Relaxed structures: amorphous Hf40Al29Y17Sc14 oxynitride with 37% N

A learned potential made each cell by melting and quenching, and DFT then relaxed it at 0 K.

A cell of the glass, with its volume free (Al12Hf17N22O37Sc5Y7), relaxed in r2SCAN+rVV10:
100
Lattice="10.9574 0 0 0 10.9574 0 0 0 10.9574" pbc="T T T"
N 0.695 0.053 0.016
Sc 3.768 5.597 0.05
Y 4.409 8.622 0.467
N 10.79 3.688 0.745
O 5.331 4.458 0.734
Al 1.618 9.618 0.708
Hf 7.772 9.945 0.838
O 2.452 4.443 1.041
Hf 8.988 4.658 1.094
O 4.823 1.373 1.17
Hf 0.236 1.74 1.189
Al 6.523 1.983 1.163
Al 9.963 8.076 1.175
O 10.205 6.357 1.271
Sc 1.229 6.039 1.545
O 3.21 6.998 1.53
O 3.101 10.039 1.515
O 6.299 8.691 1.559
Sc 3.398 2.777 1.726
O 0.648 8.557 1.731
O 7.273 0.56 1.967
N 7.63 3.183 2.039
N 8.846 8.985 2.333
O 7.896 5.878 2.435
O 1.726 1.925 2.517
Hf 6.116 4.671 2.727
N 10.055 1.141 2.853
Al 8.253 1.635 3.05
Hf 7.307 7.686 2.973
N 4.555 3.474 3.312
N 5.414 6.59 3.324
Sc 3 10.566 3.442
O 1.639 5.73 3.558
Hf 3.344 6.905 3.662
Y 10.73 9.551 3.711
Hf 0.499 1.93 4.248
O 10.274 7.431 4.426
N 2.911 8.72 4.364
O 4.289 0.634 4.488
N 1.367 0.085 4.616
N 7.27 1.727 4.717
N 10.191 3.583 4.785
Sc 10.932 5.523 4.78
N 6.643 4.557 5.01
N 7.207 8.03 5.02
Hf 5.266 2.811 5.084
O 2.294 2.85 5.143
Hf 8.294 3.361 5.441
Hf 5.846 6.428 5.374
Al 2.715 4.555 5.715
N 3.724 6.365 5.692
O 9.996 9.655 5.84
Y 6.143 10.841 5.757
Hf 8.979 7.915 5.973
Hf 2.85 1.062 6.133
O 10.912 1.384 6.354
Hf 3.05 8.643 6.418
N 1.129 5 6.468
O 9.621 5.993 6.546
O 4.207 4.099 6.639
N 4.869 1.493 6.701
O 4.875 9.185 6.757
Al 0.196 10.622 6.753
Hf 10.838 3.188 7.292
N 1.995 10.358 7.293
N 8.72 3.228 7.419
O 6.028 6.628 7.419
Al 0.141 6 7.595
O 7.173 10.703 7.684
O 2.317 2.18 7.791
Hf 4.251 5.823 7.957
O 2.765 7.282 7.961
N 8.332 7.832 7.971
Y 7.943 5.433 8.229
O 0.216 7.571 8.434
Y 6.345 8.771 8.393
O 10.319 10.28 8.436
Y 4.382 2.694 8.48
Y 8.043 1.441 8.716
O 5.786 4.491 8.774
O 10.817 4.748 8.774
Al 9.709 8.524 8.839
O 0.16 2.167 9.081
Hf 1.83 0.751 9.229
O 3.192 4.577 9.272
Al 1.757 7.549 9.36
O 3.81 0.618 9.455
O 4.677 7.053 9.833
N 6.332 2.125 10.178
Hf 1.195 3.968 10.177
O 2.323 8.906 10.238
Al 10.121 10.568 10.188
Al 6.445 4.013 10.336
N 8.038 4.854 10.345
O 1.574 6.188 10.445
O 5.997 10.064 10.392
Al 5.155 0.682 10.504
O 8.775 0.6 10.638
N 9.398 8.911 10.598
O 2.165 2.249 10.741

A cell of the glass, with its volume free (Al12Hf16N22O38Sc7Y7), relaxed in r2SCAN+rVV10:
102
Lattice="10.918 0 0 0 10.918 0 0 0 10.918" pbc="T T T"
O 8.921 10.583 0.012
Hf 9.585 1.71 0.122
O 1.829 4.354 0.056
N 2.244 9.977 0.107
O 8.258 3.561 0.169
N 5.068 9.997 0.298
O 6.597 1.554 0.63
O 3.227 1.73 0.828
Al 6.479 3.456 0.789
O 10.641 8.676 0.893
O 4.06 5.35 1.13
Hf 1.64 8.225 1.137
Sc 1.36 2.577 1.168
Al 5.508 6.273 1.226
O 6.945 5.261 1.512
Hf 3.5 10.787 1.527
O 10.225 3.176 1.608
Al 2.366 5.172 1.587
Al 8.823 4.403 1.731
O 10.532 0.776 1.839
O 7.585 8.908 1.757
Al 5.854 9.154 1.774
Hf 9.363 9.911 1.954
O 5.532 3.221 2.304
N 1.727 6.631 2.491
O 5.451 7.534 2.467
O 9.372 5.862 2.568
O 2.932 9.087 2.612
N 2.154 3.738 2.669
Sc 6.643 1.197 2.776
O 5.34 10.498 2.894
O 8.133 3.195 2.98
Al 9.679 1.948 3.091
N 8.486 0.429 3.337
Y 7.651 7.137 3.277
O 2.992 0.826 3.363
Sc 3.758 2.685 3.463
O 9.722 8.59 3.505
Sc 10.885 6.82 3.574
Al 6.561 3.729 3.707
Hf 3.134 7.44 3.977
Al 1.235 3.798 4.21
O 6.625 5.327 4.413
N 10.766 2.501 4.452
N 5.868 2.225 4.561
Hf 4.005 10.484 4.704
O 7.488 8.583 4.9
Sc 8.907 10.051 4.905
N 0.263 5.164 4.99
N 1.449 7.936 4.966
N 4.496 8.567 5.232
N 2.654 2.966 5.26
Hf 1.275 1.454 5.62
N 3.329 5.992 5.594
O 10.654 10.682 5.785
N 2.458 10.656 6.126
Hf 9.944 3.744 6.164
Al 6.892 5.455 6.155
Hf 1.318 6.293 6.225
N 5.127 0.064 6.301
O 8.634 5.531 6.305
Hf 6.565 1.556 6.4
Hf 6.414 9.268 6.439
N 7.823 10.789 6.577
O 8.385 2.61 6.742
Hf 0.971 9.292 6.691
Y 3.912 4.081 6.764
O 6.294 7.029 6.809
O 6.127 4.024 6.915
Hf 4.12 7.359 6.927
O 10.668 7.52 6.895
N 0.356 2.392 7.141
Al 3.77 10.356 7.452
Y 9.712 0.783 7.636
N 2.513 8.322 7.92
Hf 9.337 6.512 8.083
O 10.074 4.586 8.165
O 1.821 5.61 8.161
N 5.165 9.031 8.273
O 4.593 5.998 8.393
O 6.037 1.595 8.479
N 0.213 10.104 8.59
O 3.254 3.416 8.764
Y 7.442 3.498 8.827
N 8.186 8.369 8.815
O 3.161 0.232 8.91
Y 0.978 3.604 8.947
O 7.633 5.669 8.927
Hf 6.462 7.258 8.948
Al 1.553 7.134 9.064
O 8.53 1.561 9.31
O 10.746 7.117 9.485
Al 1.434 0.103 9.669
Sc 9.916 8.985 9.836
Y 6.957 10.822 9.845
Y 4.374 1.955 9.88
Hf 3.823 8.854 9.949
Sc 3.707 5.167 9.986
N 0.518 1.706 10.211
O 5.534 3.856 10.254
N 2.612 7.209 10.558
O 5.438 7.277 10.674

A cell of the glass, with its volume free (Al12Hf17N22O37Sc5Y7), relaxed in r2SCAN+rVV10:
100
Lattice="10.7901 0 0 0 10.7901 0 0 0 10.7901" pbc="T T T"
Hf 6.396 5.985 0.064
N 8.224 6.864 0.178
N 3.8 1.345 0.347
O 1.77 4.149 0.316
N 9.397 3.853 0.35
O 0.802 10.129 0.389
N 6.971 1.951 0.468
Hf 4.28 8.25 0.714
O 10.749 6.022 0.932
Y 9.625 0.324 0.963
Y 0.935 8.024 0.967
Hf 5.635 0.608 1.085
Al 0.33 3.681 1.14
Sc 3.509 3.513 1.251
Hf 2.224 0.554 1.408
N 0.565 1.825 1.376
O 6.061 4.476 1.522
Hf 7.919 3.389 1.661
N 5.681 7.185 1.741
Y 7.774 8.327 1.918
N 2.886 9.224 1.993
O 7.57 10.467 2.062
O 9.971 9.021 2.202
N 3.423 5.144 2.471
O 3.023 2.013 2.738
Al 5.163 5.649 2.662
Sc 10.084 5.783 2.786
O 5.522 0.516 3.131
N 8.962 2.066 3.064
Al 0.086 2.231 3.086
N 0.402 4.089 3.096
O 8.325 4.752 3.233
O 0.889 7.151 3.327
O 8.658 7.229 3.649
Hf 7.644 0.639 3.91
Hf 2.72 8.503 3.937
Hf 2.129 5.182 4.038
O 0.882 1.069 4.093
O 4.803 8.395 4.224
Hf 10.257 8.594 4.233
N 5.815 5.424 4.321
Al 5.111 10.101 4.358
Al 7.538 6.092 4.536
Hf 2.907 1.623 4.764
N 9.115 10.225 4.823
O 3.433 10.363 4.762
Hf 8.807 3.364 4.93
O 3.002 6.78 4.98
O 1.167 9.298 5.061
N 2.983 3.692 5.198
N 7.11 2.342 5.274
Hf 5.169 3.796 5.418
O 6.523 10.305 5.365
O 4.677 1.737 5.778
O 8.413 5.123 5.759
Sc 4.913 6.928 5.799
O 7.006 7.39 5.828
Hf -0.001 0.638 5.932
O 0.748 5.343 5.93
N 10.198 2.568 6.245
O 9.792 7.757 6.163
Hf 8.108 9.069 6.403
N 1.872 1.214 6.576
Sc 1.325 3.469 6.562
Y 2.832 9.839 6.934
Hf 6.312 1.161 7.021
N 5.298 5.033 6.981
Hf 0.232 6.605 7.389
N 4.274 8.087 7.518
O 9.867 10.273 7.499
Y 7.615 5.779 7.637
O 1.479 8.272 7.772
N 7.198 10.235 7.8
O 4.698 0.002 7.921
N 7.946 1.924 8.305
O 7.7 7.867 8.336
O 2.045 5.872 8.395
O 5.362 2.47 8.482
O 1.523 3.196 8.569
Al 5.159 4.271 8.594
N 9.789 5.411 8.588
Al 2.874 7.426 8.589
Al 8.636 0.226 8.731
Hf 5.689 9.084 8.652
Y 9.894 2.969 8.768
Y 3.277 1.571 8.871
O 2.284 10.509 8.963
Sc 0.466 9.9 9.155
N 6.787 4.534 9.436
Al 2.21 4.542 9.486
O 10.115 0.919 9.601
Al 6.886 2.676 9.56
O 10.499 8.005 9.668
Al 8.753 8.148 9.73
O 3.905 4.238 9.812
O 5.316 7.296 9.839
O 8.501 9.818 10.199
Al 9.562 5.62 10.439
O 2.725 7.639 10.362
O 5.433 9.728 10.704

A cell of the glass, with its volume free (Al12Hf15N21O36Sc6Y7), relaxed in r2SCAN+rVV10:
97
Lattice="10.6765 0 0 0 10.6765 0 0 0 10.6765" pbc="T T T"
O 4.434 1.987 0.01
Hf 8.536 6.635 0.023
Hf 4.045 8.851 0.136
Sc 2.673 0.916 0.208
O 8.551 0.337 0.298
Hf 7.989 3.42 0.305
Hf 5.45 5.967 0.39
Al 1.252 6.5 0.533
Hf 3.177 3.876 0.603
O 1.916 8.177 0.563
O 10.05 3.17 0.714
O 0.936 10.643 0.662
Al 7.218 9.925 0.916
N 7.352 5.268 1.162
N 10.213 6.828 1.33
O 7.959 8.36 1.272
N 2.016 5.24 1.617
N 4.648 7.473 1.577
N 3.594 10.273 1.638
Y 10.162 1.218 1.732
N 4.754 4.424 1.817
O 2.628 2.335 2.024
N 7.089 2.553 1.98
Y 4.891 1.725 2.169
Al 9.288 8.043 2.428
Hf 1.573 9.604 2.436
O 6.398 10.557 2.386
N 10.209 9.523 2.784
Hf 6.719 4.38 2.884
Y 0.054 5.18 2.879
Hf 3.362 5.746 3.121
Hf 4.627 9.144 3.107
Al 7.361 1.109 3.501
N 1.397 0.536 3.679
N 9.157 1.474 3.658
O 8.623 4.458 3.747
O 2.788 8.418 3.684
Al 2.021 2.418 3.811
O 8.622 7.537 4.031
O 3.071 3.999 4.075
O 0.45 3.354 4.194
N 1.525 6.111 4.235
O 5.79 7.977 4.227
O 5.312 5.372 4.253
O 6.066 2.071 4.381
Al 9.357 3.05 4.508
Hf 9.807 10.432 4.617
O 4.371 10.577 4.564
Al 7.31 8.609 4.783
N 7.629 10.371 4.87
Al 2.65 0.313 5.094
N 2.742 2.066 5.541
Hf 1.77 7.657 5.526
Y 4.726 3.471 5.62
Sc 1.657 4.389 5.825
Al 9.052 7.197 5.816
Sc 5.887 0.433 5.938
Hf 5.573 6.639 5.866
N 10.428 8.442 6.036
O 8.842 2.897 6.18
O 10.468 0.593 6.391
N 7.332 7.684 6.386
N 2.174 9.814 6.393
N 3.721 7.285 6.551
O 6.147 4.935 6.709
O 9.366 5.796 6.799
O 1.412 6.166 6.895
Al 10.118 2.145 7.133
N 3.342 4.296 7.161
Al 0.466 9.736 7.233
O 5.094 1.79 7.281
O 5.338 9.669 7.265
N 0.728 3.342 7.508
Y 2.77 2.228 7.735
Y 7.892 4.26 7.702
Hf 3.518 9.074 7.717
Sc 10.604 6.697 8.121
Hf 3.023 5.929 8.24
O 7.488 0.216 8.371
O 1.26 8.428 8.428
Y 7.043 8.713 8.404
O 9.458 2.259 8.828
O 10.38 10.43 8.771
Sc 5.845 1.419 9.144
Al 8.924 0.64 9.237
O 4.01 7.634 9.201
O 9.326 7.955 9.303
N 6.88 3.061 9.4
O 3.25 10.371 9.376
Hf 0.287 3.769 9.474
N 1.206 5.674 9.534
O 9.123 5.002 9.563
O 6.733 6.905 9.727
O 4.061 5.069 9.89
O 1.934 2.668 9.979
Sc 0.331 9.057 10.084
O 5.942 9.735 10.381

A cell of the glass, with its volume free (Al11Hf17N22O37Sc6Y7), relaxed in r2SCAN+rVV10:
100
Lattice="10.8454 0 0 0 10.8454 0 0 0 10.8454" pbc="T T T"
O 10.755 6.112 0.232
O 6.068 7.844 0.213
O 0.198 8.895 0.396
O 3.111 9.473 0.4
Hf 7.362 3.908 0.63
O 8.024 6.065 0.795
O 9.341 3.589 1.034
Hf 9.437 7.556 0.958
O 0.08 0.686 1.193
Al 4.226 10.8 1.174
N 4.053 1.924 1.432
Hf 1.498 6.116 1.623
Al 7.54 10.122 1.694
O 6.073 4.761 1.944
Hf 1.526 9.695 1.939
Hf 9.433 1.733 2.036
O 7.381 2.286 1.977
Sc 6.603 6.83 2.03
O 7.984 8.463 1.989
N 5.886 10.74 2.103
Al 5.698 1.779 2.341
O 0.882 4.381 2.422
O 3.268 5.467 2.376
N 1.966 7.856 2.669
O 10.353 6.806 2.807
O 5.041 7.802 2.82
O 8.586 0.092 2.86
Y 2.854 3.31 2.909
O 3.334 10.309 2.885
Y 9.67 4.722 3.394
O 0.168 9.784 3.421
O 10.079 2.48 3.648
O 5.34 2.826 3.742
Al 6.19 4.499 3.734
O 7.459 6.058 3.705
Hf 5.402 9.566 3.776
Hf 3.536 6.858 3.869
O 1.857 1.631 4.013
Hf 0.496 7.994 4.311
O 7.581 3.734 4.644
O 7.131 9.042 4.691
Sc 8.885 10.225 4.746
N 4.932 5.456 4.786
Y 2.986 0.152 5.025
O 5.203 0.345 5.029
O 2.299 3.951 5.094
N 1.847 6.743 5.18
Hf 0.524 2.456 5.273
Y 6.525 6.992 5.433
N 4.509 8.441 5.422
Sc 6.396 2.136 5.476
N 10.267 4.243 5.656
O 1.736 9.393 5.7
O 7.625 0.462 5.925
Al 3.827 4.478 5.887
N 9.921 8.571 5.915
N 10.35 0.812 6.133
Al 8.469 4.19 6.168
O 4.69 2.98 6.446
Sc 1.131 5.284 6.429
O 8.064 5.898 6.648
Y 2.979 7.784 6.909
Y 5.778 9.953 6.93
O 1.831 2.272 7.05
Hf 0.268 9.946 7.005
N 7.588 2.897 7.159
O 3.859 0.364 7.338
N 3.08 5.442 7.297
Hf 8.78 1.228 7.542
Al 3.583 2.115 7.55
Hf 9.214 7.35 7.464
O 7.216 8.234 7.953
N 0.011 6.326 8.078
O 1.6 8.866 8.404
O 7.175 0.06 8.499
N 9.696 10.094 8.484
Sc 6.225 3.699 8.586
O 4.327 8.663 8.574
Al 1.028 2.292 8.665
N 10.025 2.071 9.104
N 3.997 3.029 9.068
Hf 3.173 4.916 9.192
Al 8.161 9.424 9.202
Sc 3.212 10.352 9.207
N 1.567 0.677 9.319
O 1.296 3.913 9.289
N 5.088 5.907 9.436
N 7.775 4.736 9.488
Hf 0.701 7.504 9.62
Hf 7.072 6.613 9.689
N 8.985 7.763 9.717
Y 10.037 4.414 9.76
Hf 10.646 0.303 10.053
Al 6.587 0.671 10.062
N 4.83 0.27 10.217
N 6.435 2.486 10.273
Hf 4.238 7.656 10.295
N 2.414 6.583 10.449
Al 4.562 2.109 10.52
O 7.926 10.488 10.825

A cell of the glass, with its volume free (Al12Hf17N22O37Sc5Y7), relaxed in r2SCAN+rVV10:
100
Lattice="10.7515 0 0 0 10.7515 0 0 0 10.7515" pbc="T T T"
Y 2.429 0.303 0.043
Al 5.572 0.658 0.136
Al 7.462 2.92 0.144
O 4.6 4.545 0.08
N 2.037 3.465 0.531
N 7.331 7.259 0.999
O 0.63 1.018 1.056
Hf 7.355 9.303 1.079
Hf 8.747 5.686 1.174
N 10.508 6.824 1.211
Al 3.762 8.184 1.18
N 9.384 9.558 1.233
O 10.263 4.074 1.3
Hf 1.303 5.398 1.289
O 4.275 0.969 1.412
O 6.802 0.536 1.516
O 2.463 9.363 1.547
O 2.903 6.689 1.683
O 6.869 3.175 1.888
Y 4.044 3.304 1.872
Al 10.284 0.151 2.094
N 5.223 8.91 2.068
O 9.283 1.602 2.545
N 5.227 5.52 2.876
Al 4.676 10.554 2.851
Hf 6.307 7.315 3.01
Y 9.71 7.959 3.031
Hf 10.65 3.06 3.152
Al 6.735 4.49 3.192
N 8.13 5.771 3.209
Hf 7.378 1.52 3.25
N 1.714 4.808 3.285
Al 2.029 9.434 3.283
O 7.729 8.831 3.404
N 0.23 9.765 3.493
Hf 3.332 6.103 3.655
O 3.816 2.793 3.906
O 5.933 0.324 4.014
N 0.813 1.626 4.119
N 3.268 10.56 4.085
O 6.896 3.151 4.382
N 2.493 7.942 4.356
O 10.486 6.633 4.618
O 8.45 0.489 4.752
N 9.881 3.904 4.815
O 5.482 8.226 4.816
Hf 2.695 1.641 4.966
Al 8.97 5.539 5.052
Sc 7.07 9.75 5.103
Hf 10.408 0.104 5.152
Sc 0.906 4.871 5.256
O 4.19 5.766 5.462
Sc 3.753 9.216 5.603
O 7.273 5.374 5.761
Hf 1.028 7.763 5.817
Al 6.852 3.668 6.069
N 10.29 9.065 6.405
O 1.132 0.787 6.484
N 1.805 3.425 6.5
O 7.452 8.494 6.571
O 5.223 3.53 6.699
Y 5.895 6.888 6.656
O 3.651 1.229 6.875
Y 10.159 2.729 6.862
N 9.674 5.924 6.944
N 1.862 6.229 6.912
Hf 3.519 4.662 6.952
O 2.152 9.078 7.023
O 9.542 0.73 7.316
N 7.85 3.091 7.48
O 6.395 0.335 7.642
O 4.751 8.726 7.551
Al 2.257 2.011 7.733
Hf 8.977 7.93 7.681
Sc 5.232 2.007 8.034
Hf 0.468 10.269 8.022
O 4.462 5.941 8.256
Hf 0.457 5.617 8.36
O 7.291 6.603 8.431
Hf 8.375 4.78 8.451
O 3.412 3.211 8.633
Y 3.007 7.678 8.62
Al 5.459 9.923 8.614
Sc 8.184 0.644 8.756
N 10.334 3.893 8.873
N 9.409 9.516 9.035
N 1.184 1.318 9.082
O 10.033 6.931 9.319
O 4.34 0.245 9.535
O 1.399 9.191 9.682
O 2.022 5.76 9.808
O 6.185 2.061 9.999
Al 3.096 4.274 10.017
O 6.593 9.989 10.039
Y 5.873 6.184 10.202
O 4.328 7.924 10.307
O 8.867 1.899 10.357
Hf 0.138 2.571 10.437
N 7.732 4.662 10.415
Hf 10.431 8.509 10.559
